Relaxed crystal structures

La2NiMnO6 (P21/c), relaxed in r2SCAN+U:
{"group": "P2_1/c", "cell": {"a": 5.512, "b": 5.472, "c": 9.491, "beta": 125.34}, "sites": [["La", "4e", 0.2546, 0.022, 0.7498], ["Ni", "2a", 0, 0, 0], ["Mn", "2d", 0.5, 0, 0.5], ["O", "4e", 0.1909, 0.0081, 0.2585], ["O", "4e", 0.2713, 0.7185, 0.0361], ["O", "4e", 0.3197, 0.2327, 0.0364]]}

Ba2NiOsO6 (Fm-3m), relaxed in r2SCAN+U:
{"group": "Fm-3m", "cell": {"a": 8.053}, "sites": [["Ba", "8c", 0.25, 0.25, 0.25], ["Ni", "4a", 0, 0, 0], ["Os", "4b", 0.5, 0.5, 0.5], ["O", "24e", 0.2601, 0, 0]]}

NiCrAc2O6 (I4/mmm), relaxed in r2SCAN+U:
{"group": "I4/mmm", "cell": {"a": 5.526, "c": 7.989}, "sites": [["Ac", "4d", 0, 0.5, 0.25], ["Ni", "2a", 0, 0, 0], ["Cr", "2b", 0, 0, 0.5], ["O", "4e", 0, 0, 0.2548], ["O", "8h", 0.2588, 0.2588, 0]]}

Sr2NiRhO6 (R-3), relaxed in r2SCAN+U:
{"group": "R-3", "cell": {"a": 5.569, "c": 13.415}, "sites": [["Sr", "6c", 0, 0, 0.2498], ["Ni", "3a", 0, 0, 0], ["Rh", "3b", 0, 0, 0.5], ["O", "18f", 0.54, 0.9899, 0.2487]]}
